Relaxed structures from a DFT study of the aqueous equilibrium [Al(C2H5NO2)(OH)(H2O)4]²⁺ + C2H4NO2⁻ ⇌ [Al(C2H4NO2)2(H2O)2]⁺ + 3 H2O; ligand, in any protonation state: glycinate

They can include metastable forms and fragments. Learned potentials proposed many of the starting structures.

A dissolved species (1 Al, 4 C, 12 H, 2 N and 6 O atoms, charge +1, singlet), relaxed in B3LYP-D4 in a continuum of water:
25
pbc="F F F"
Al 0.006 0 0.075
N -1.656 1.117 0.206
C -2.838 0.23 0.083
C -2.42 -1.237 0.171
O -1.139 -1.451 0.152
O -3.265 -2.128 0.231
H -1.673 1.602 1.107
H -1.686 1.851 -0.506
H -3.586 0.442 0.858
H -3.316 0.376 -0.896
N 1.664 -1.117 -0.087
C 2.818 -0.224 -0.35
C 2.421 1.238 -0.159
O 1.153 1.45 0.023
O 3.268 2.129 -0.201
H 1.819 -1.65 0.774
H 1.574 -1.813 -0.832
H 3.667 -0.457 0.307
H 3.155 -0.341 -1.39
O -0.108 0.019 -1.899
O 0.126 -0.013 2.045
H 0.039 0.85 -2.383
H -0.826 -0.453 -2.353
H -0.078 -0.828 2.534
H 0.879 0.409 2.49

A dissolved species (1 Al, 4 C, 14 H, 2 N and 7 O atoms, charge +1, singlet), relaxed in B3LYP-D4 in a continuum of water:
28
pbc="F F F"
Al -0.464 0.257 -0.716
N 2.965 0.557 0.128
C 2.443 -0.06 1.37
C 1.095 0.522 1.798
O 0.298 0.924 0.871
O 0.83 0.566 3.002
H 3.203 1.545 0.272
H 3.825 0.083 -0.174
H 3.176 0.06 2.176
H 2.298 -1.134 1.181
N -2.213 0.02 0.31
C -2.13 -1.223 1.106
C -1.037 -2.129 0.547
O -0.236 -1.564 -0.296
O -0.939 -3.301 0.918
H -2.995 -0.039 -0.347
H -2.416 0.815 0.92
H -3.086 -1.764 1.133
H -1.851 -0.979 2.142
O -1.083 2.067 -1.182
O 1.049 0.459 -1.681
O -1.511 -0.32 -2.344
H -1.364 2.681 -0.482
H -0.475 2.565 -1.754
H 1.178 -0.138 -2.43
H 2.244 0.499 -0.679
H -1.325 -1.221 -2.659
H -1.478 0.253 -3.128

A dissolved species (1 Al, 4 C, 12 H, 2 N and 6 O atoms, charge +1, singlet), relaxed in B3LYP-D4 in a continuum of water:
25
pbc="F F F"
Al 0.517 -0.115 0.279
N -1.211 -1.15 0.054
C -1.155 -1.914 -1.213
C 0.266 -1.911 -1.77
O 1.094 -1.111 -1.169
O 0.567 -2.609 -2.737
H -2.046 -0.558 0.076
H -1.311 -1.79 0.847
H -1.802 -1.439 -1.965
H -1.495 -2.951 -1.083
N -0.187 1.451 -0.8
C -0.922 2.368 0.1
C -0.66 2 1.558
O -0.032 0.877 1.741
O -1.052 2.723 2.472
H 0.61 1.936 -1.223
H -0.781 1.17 -1.585
H -2.004 2.272 -0.072
H -0.646 3.418 -0.068
O 2.277 0.74 0.311
O 1.145 -1.487 1.523
H 2.588 1.126 1.147
H 3.034 0.275 -0.085
H 1.846 -2.092 1.225
H 1.36 -1.231 2.436

A dissolved species (1 Al, 4 C, 12 H, 2 N and 6 O atoms, charge +1, singlet), relaxed in B3LYP-D4 in a continuum of water:
25
pbc="F F F"
Al -0.168 -0.388 0.193
N -0.934 1.473 -0.032
C -1.943 1.447 -1.116
C -1.844 0.142 -1.901
O -2.484 -0.021 -2.939
O -1.068 -0.76 -1.379
H -0.203 2.157 -0.248
H -1.356 1.796 0.842
H -2.955 1.496 -0.689
H -1.826 2.297 -1.802
N 1.59 0.041 -0.714
C 2.642 0.178 0.319
C 2.015 0.248 1.71
O 0.741 -0.001 1.756
O 2.701 0.505 2.698
H 1.836 -0.696 -1.379
H 1.531 0.898 -1.271
H 3.262 1.069 0.154
H 3.304 -0.7 0.302
O -1.742 -0.832 1.269
O 0.405 -2.26 0.254
H -2.366 -1.497 0.931
H -1.628 -1.008 2.219
H -0.065 -2.91 -0.296
H 0.554 -2.676 1.12

A dissolved species (1 Al, 4 C, 12 H, 2 N and 6 O atoms, charge +1, singlet), relaxed in B3LYP-D4 in a continuum of water:
25
pbc="F F F"
Al -0.528 -0.934 -0.918
N 3.218 1.33 2.269
C 1.964 0.545 2.164
C 1.564 0.327 0.718
O 2.259 0.798 -0.2
O 0.494 -0.356 0.565
H 4.003 0.862 1.794
H 3.484 1.46 3.255
H 2.114 -0.425 2.657
H 1.165 1.085 2.691
N -2.057 0.083 -0.139
C -3.277 -0.113 -0.953
C -2.886 -0.666 -2.32
O -1.65 -1.04 -2.418
O -3.714 -0.753 -3.228
H -2.218 -0.181 0.838
H -1.803 1.077 -0.111
H -3.931 -0.852 -0.467
H -3.845 0.819 -1.074
O 0.79 -0.215 -2.04
O -0.465 -2.648 -0.601
H 3.121 2.265 1.848
H 1.505 0.303 -1.553
H 0.609 0.161 -2.916
H 0.082 -2.933 0.142

A dissolved species (1 Al, 4 C, 16 H, 2 N and 8 O atoms, charge +1, singlet), relaxed in B3LYP-D4 in a continuum of water:
31
pbc="F F F"
Al -0.893 1.152 -0.916
N -0.655 -2.638 0.935
C 0.328 -2.749 -0.173
C 0.266 -1.531 -1.081
O -0.731 -0.754 -0.891
O 1.169 -1.353 -1.914
H -0.552 -3.42 1.595
H -0.529 -1.745 1.458
H 0.12 -3.662 -0.748
H 1.334 -2.827 0.26
N 3.087 1.45 1.468
C 2.03 0.756 2.176
C 0.668 0.658 1.498
O 0.517 1.236 0.369
O -0.242 0.008 2.076
H 2.819 2.416 1.278
H 3.261 1.013 0.562
H 1.855 1.23 3.157
H 2.337 -0.28 2.396
O 0.389 1.131 -2.394
O -2.396 0.788 -2.155
O -2.161 0.951 0.57
O -1.101 2.91 -1.124
H -1.651 0.489 1.299
H 0.878 0.263 -2.424
H -1.548 3.367 -0.4
H -2.38 -0.014 -2.703
H -2.966 0.435 0.402
H -1.622 -2.651 0.585
H -2.669 1.523 -2.729
H 1.041 1.849 -2.432

A dissolved species (1 Al, 4 C, 12 H, 2 N and 6 O atoms, charge +1, singlet), relaxed in B3LYP-D4 in a continuum of water:
25
pbc="F F F"
Al 0.574 -0.314 -0.797
N 0.431 0.577 3.733
C -0.539 -0.197 2.921
C -0.131 -0.255 1.475
O -0.845 -0.857 0.63
O 0.938 0.298 1.069
H 1.373 0.16 3.704
H 0.517 1.551 3.407
H -1.528 0.276 3.003
H -0.605 -1.217 3.324
N -0.49 -0.953 -2.37
C -1.621 -0.038 -2.634
C -1.382 1.287 -1.917
O -0.405 1.28 -1.071
O -2.103 2.263 -2.139
H -0.821 -1.911 -2.224
H 0.128 -0.999 -3.185
H -1.768 0.139 -3.708
H -2.549 -0.47 -2.232
O 1.493 -1.832 -0.718
O 2.029 0.621 -1.672
H 0.136 0.606 4.719
H 2.17 -1.902 -0.034
H 2.939 0.295 -1.58
H 2.059 1.592 -1.701

A dissolved species (1 Al, 4 C, 12 H, 2 N and 6 O atoms, charge +1, singlet), relaxed in B3LYP-D4 in a continuum of water:
25
pbc="F F F"
Al -0.005 0 0
N 0.317 1.676 -1.056
C 0.154 1.373 -2.499
C 0.003 -0.131 -2.72
O -0.1 -0.845 -1.64
O -0.033 -0.597 -3.858
H -0.315 2.431 -0.777
H 1.262 2.023 -0.873
H 1.008 1.738 -3.085
H -0.753 1.858 -2.888
N -0.326 -1.675 1.058
C -0.135 -1.375 2.498
C -0.004 0.131 2.721
O 0.088 0.846 1.641
O 0.031 0.596 3.859
H 0.29 -2.439 0.768
H -1.279 -2.007 0.891
H -0.966 -1.76 3.104
H 0.791 -1.843 2.86
O 1.946 -0.321 0.029
O -1.956 0.323 -0.028
H 2.307 -1.065 -0.482
H 2.435 -0.289 0.869
H -2.314 1.077 0.471
H -2.448 0.275 -0.865

A dissolved species (1 Al, 4 C, 14 H, 2 N and 7 O atoms, charge +1, singlet), relaxed in B3LYP-D4 in a continuum of water:
28
pbc="F F F"
Al 0.426 -0.11 0.551
N 1.417 1.267 -0.56
C 1.812 2.392 0.312
C 1.778 1.958 1.776
O 1.191 0.829 2.004
O 2.264 2.677 2.654
H 0.842 1.601 -1.338
H 2.245 0.842 -0.985
H 2.809 2.781 0.065
H 1.092 3.216 0.202
N -2.712 -0.95 -0.707
C -2.121 -0.971 -2.063
C -0.61 -1.195 -2.066
O 0.019 -1.135 -0.947
O -0.069 -1.429 -3.149
H -3.713 -0.724 -0.754
H -2.627 -1.862 -0.242
H -2.601 -1.754 -2.665
H -2.321 0 -2.538
O -1.163 0.762 0.538
O -0.3 -1.481 1.779
O 2.089 -1.215 0.593
H -2.211 -0.211 -0.098
H -1.41 1.246 1.336
H -1.088 -1.22 2.285
H 0.292 -1.939 2.399
H 2.6 -1.272 1.417
H 2.071 -2.104 0.202

A dissolved species (1 Al, 4 C, 12 H, 2 N and 6 O atoms, charge +1, singlet), relaxed in B3LYP-D4 in a continuum of water:
25
pbc="F F F"
Al -0.405 -0.094 -0.424
N -0.437 -0.175 1.602
C -0.764 1.167 2.137
C -1.207 2.095 1.009
O -1.644 3.219 1.253
O -1.063 1.618 -0.19
H 0.44 -0.516 2.005
H -1.149 -0.852 1.889
H -1.552 1.12 2.9
H 0.127 1.614 2.601
N 1.552 0.435 -0.455
C 2.386 -0.789 -0.445
C 1.519 -2.023 -0.679
O 0.238 -1.81 -0.673
O 2.03 -3.131 -0.836
H 1.73 0.975 -1.306
H 1.815 1.052 0.318
H 3.177 -0.75 -1.205
H 2.868 -0.906 0.537
O -0.483 0.208 -2.355
O -2.217 -0.832 -0.45
H -0.539 -0.562 -2.946
H -1.097 0.877 -2.702
H -2.952 -0.249 -0.705
H -2.372 -1.69 -0.88

A dissolved species (1 Al, 4 C, 12 H, 2 N and 6 O atoms, charge +1, singlet), relaxed in B3LYP-D4 in a continuum of water:
25
pbc="F F F"
Al -0.239 -0.151 0.455
N 0.778 1.562 0.091
C 2.222 1.333 0.333
C 2.437 -0.015 1.017
O 3.548 -0.343 1.428
O 1.382 -0.768 1.1
H 0.426 2.287 0.722
H 0.627 1.926 -0.854
H 2.665 2.128 0.947
H 2.763 1.305 -0.624
N 0.014 -0.848 -1.432
C -1.257 -0.688 -2.176
C -2.225 0.195 -1.394
O -1.858 0.478 -0.18
O -3.279 0.576 -1.898
H 0.77 -0.359 -1.92
H 0.296 -1.832 -1.414
H -1.74 -1.667 -2.312
H -1.092 -0.254 -3.171
O -1.023 -1.885 0.921
O -0.721 0.548 2.218
H -1.971 -1.921 1.134
H -0.564 -2.44 1.574
H -0.299 0.157 3.002
H -1.66 0.677 2.436

A dissolved species with 12 outer waters (1 Al, 4 C, 36 H, 2 N and 18 O atoms, charge +1, singlet), relaxed in B3LYP-D4 in a continuum of water:
61
pbc="F F F"
Al -1.109 -0.319 0.509
N -2.928 -1.249 0.683
C -2.908 -2.471 -0.149
C -1.813 -2.348 -1.202
O -0.965 -1.404 -0.999
O -1.743 -3.127 -2.163
H -3.682 -0.638 0.349
H -3.149 -1.482 1.653
H -3.874 -2.665 -0.634
H -2.662 -3.344 0.474
N -1.905 1.233 -0.53
C -2.196 2.355 0.383
C -1.697 2.033 1.784
O -1.313 0.818 1.972
O -1.669 2.898 2.672
H -1.22 1.542 -1.239
H -2.758 0.961 -1.033
H -3.28 2.533 0.452
H -1.728 3.29 0.043
O 0.636 0.3 0.098
O -0.401 -1.65 1.719
H 1.178 0.837 0.739
H 1.245 -0.324 -0.39
H 0.301 -2.256 1.34
H -0.008 -1.282 2.557
O 0.672 -2.342 -3.342
H -0.195 -2.669 -2.995
H 0.995 -3.024 -3.949
O 0.107 2.37 -2.393
H 0.398 1.64 -2.98
H 0.888 2.559 -1.831
O 3.377 0.776 -2.53
H 2.637 0.702 -3.172
H 3.115 1.516 -1.938
O 1.054 0.305 -4.051
H 0.847 -0.643 -3.872
H 0.966 0.419 -5.009
O 1.499 -3.178 0.672
H 2.174 -3.455 1.311
H 1.957 -2.57 0.049
O 3.255 -0.715 2.507
H 3.117 -1.292 1.74
H 2.442 -0.829 3.052
O 0.643 2.084 3.973
H -0.231 2.432 3.673
H 0.914 2.633 4.724
O 2.213 1.715 1.705
H 1.694 1.963 2.505
H 2.743 0.929 1.982
O 0.844 -0.662 3.89
H 0.722 0.31 4.023
H 0.681 -1.076 4.751
O 2.452 2.815 -0.833
H 2.892 3.678 -0.841
H 2.418 2.537 0.111
O 2.244 -1.356 -1.244
H 2.811 -0.659 -1.659
H 1.721 -1.737 -1.986
O -4.559 0.195 -1.403
H -5.281 0.816 -1.584
H -4.579 -0.428 -2.146

A dissolved species with 12 outer waters (1 Al, 4 C, 38 H, 2 N and 19 O atoms, charge +1, singlet), relaxed in B3LYP-D4 in a continuum of water:
64
pbc="F F F"
Al -0.902 0.032 0.097
N 2.52 0.174 1.162
C 1.934 -0.559 2.304
C 0.544 -0.056 2.678
O -0.126 0.565 1.77
O 0.12 -0.269 3.82
H 2.827 1.113 1.435
H 3.338 -0.345 0.769
H 2.605 -0.497 3.17
H 1.835 -1.616 2.019
N -2.598 -0.533 1.081
C -2.651 -2 1.217
C -1.32 -2.621 0.823
O -0.442 -1.803 0.351
O -1.142 -3.841 0.939
H -3.426 -0.197 0.584
H -2.631 -0.101 2.014
H -3.419 -2.423 0.554
H -2.896 -2.306 2.244
O -1.686 1.794 -0.031
O 0.656 0.435 -0.774
O -1.822 -0.387 -1.572
H -2.062 2.234 0.793
H -1.186 2.472 -0.518
H 0.846 -0.1 -1.559
H 1.82 0.28 0.363
H -1.574 -1.238 -2.024
H -1.711 0.333 -2.254
O -2.548 0.678 3.918
H -1.61 0.387 3.93
H -2.55 1.507 3.395
O -2.654 2.888 2.152
H -3.544 3.259 2.05
H -2.061 3.657 2.373
O 0.947 3.249 1.273
H 0.566 2.374 1.481
H 0.844 3.316 0.301
O 0.485 2.909 -1.573
H 0.714 1.959 -1.327
H 1.233 3.264 -2.075
O 1.951 -2.76 -0.868
H 1.21 -2.412 -0.326
H 1.855 -2.274 -1.718
O -0.849 4.839 2.556
H -0.551 4.947 3.472
H -0.127 4.329 2.104
O -1.052 -2.588 -2.889
H -0.757 -3.408 -2.406
H -1.604 -2.887 -3.628
O 1.357 -1.313 -3.208
H 0.459 -1.727 -3.221
H 1.777 -1.6 -4.033
O 4.337 -1.424 -0.307
H 3.569 -2.026 -0.441
H 4.269 -0.811 -1.075
O -1.359 1.607 -3.315
H -2.134 2.159 -3.503
H -0.748 2.186 -2.807
O 3.671 0.333 -2.393
H 4.23 0.395 -3.182
H 2.861 -0.12 -2.694
O -0.023 -4.678 -1.487
H 0.832 -4.208 -1.371
H -0.448 -4.544 -0.612
